Relaxed structures: Al0.25Ga0.75As0.6875P0.3125/GaAs0.125P0.875 on GaAs(001)

Each layer is strained to the substrate's lattice, and an alloy is one quasirandom cell.

A superlattice of the two layers (Al5As22Ga43P26), relaxed in r2SCAN:
96
Lattice="7.9917 0 0 0 7.9917 0 0 0 32.4617" pbc="T T T"
Al 0.01 7.989 0.636
Ga 0.035 3.999 0.69
Ga 3.96 4.041 0.723
Ga 3.989 7.943 0.678
As 6.005 7.983 2.049
P 1.992 4.004 2.058
As 5.999 4.004 2.071
As 1.99 7.985 2.073
Ga 5.992 1.994 3.449
Ga 2.001 2.053 3.427
Ga 1.994 5.939 3.435
Ga 6 5.996 3.465
As 0.001 2.013 4.853
As 3.997 2.012 4.855
As 0.005 5.978 4.855
As 3.995 5.979 4.855
Al 0.001 7.984 6.227
Ga 3.99 7.991 6.247
Ga 4.043 3.997 6.288
Al 7.943 4.003 6.275
As 1.991 4.002 7.633
P 6.001 4.003 7.646
As 1.986 7.985 7.64
As 6.003 7.985 7.648
Ga 1.957 2.001 9.024
Al 6.036 2.05 8.998
Ga 5.993 5.942 9.034
Ga 1.998 5.989 9.052
As 3.997 2.01 10.361
P 7.99 2.015 10.363
P 0.002 5.978 10.362
P 3.993 5.979 10.361
Ga 0.047 4.001 11.701
Ga 3.945 4.04 11.731
Ga 4.001 7.945 11.695
Al 7.987 7.99 11.65
P 1.991 4.005 13.083
As 5.997 4.005 13.065
As 1.987 7.984 13.07
As 6.005 7.984 13.082
Ga 2 2.042 14.437
Ga 1.993 5.952 14.448
Ga 5.991 2.011 14.465
Ga 5.998 5.982 14.478
As 0.002 2.015 15.859
As 3.993 2.016 15.864
As 0.003 5.978 15.861
As 3.993 5.977 15.866
Ga 4.032 0.001 17.25
Ga 7.956 7.986 17.236
Ga 3.998 3.996 17.301
Ga 7.99 4.003 17.287
P 1.99 4.004 18.606
P 6.002 4.003 18.605
As 1.99 7.987 18.603
P 6.003 7.985 18.588
Ga 1.951 2.044 19.937
Ga 6.039 1.998 19.895
Ga 5.998 5.993 19.932
Ga 1.994 5.951 19.967
As 4.004 2.003 21.261
P 7.982 2.005 21.267
P 4.002 5.987 21.26
P 7.985 5.987 21.264
Ga 4.002 4.04 22.613
Ga 7.983 3.999 22.585
Ga 3.995 7.946 22.605
Ga 0 7.988 22.571
P 1.992 4.003 23.903
P 5.998 4.004 23.902
P 1.992 7.984 23.9
P 6 7.984 23.898
Ga 1.998 1.996 25.209
Ga 5.993 2.003 25.196
Ga 1.992 5.996 25.218
Ga 6 5.989 25.206
P 4.005 2.001 26.514
P 7.983 2.002 26.512
P 4.005 5.991 26.515
P 7.983 5.99 26.514
Ga 4.046 0.001 27.815
Ga 4.001 3.995 27.833
Ga 7.988 4.002 27.825
Ga 7.945 7.985 27.804
P 1.992 4.002 29.135
P 6.001 4.003 29.145
As 1.992 7.986 29.148
P 6.003 7.986 29.169
Ga 1.955 2.048 30.471
Ga 6.038 2.013 30.456
Ga 1.997 5.945 30.501
Ga 5.997 5.979 30.488
P 0.004 2.016 31.816
As 3.995 2.012 31.815
P 0.005 5.976 31.814
P 3.993 5.976 31.81
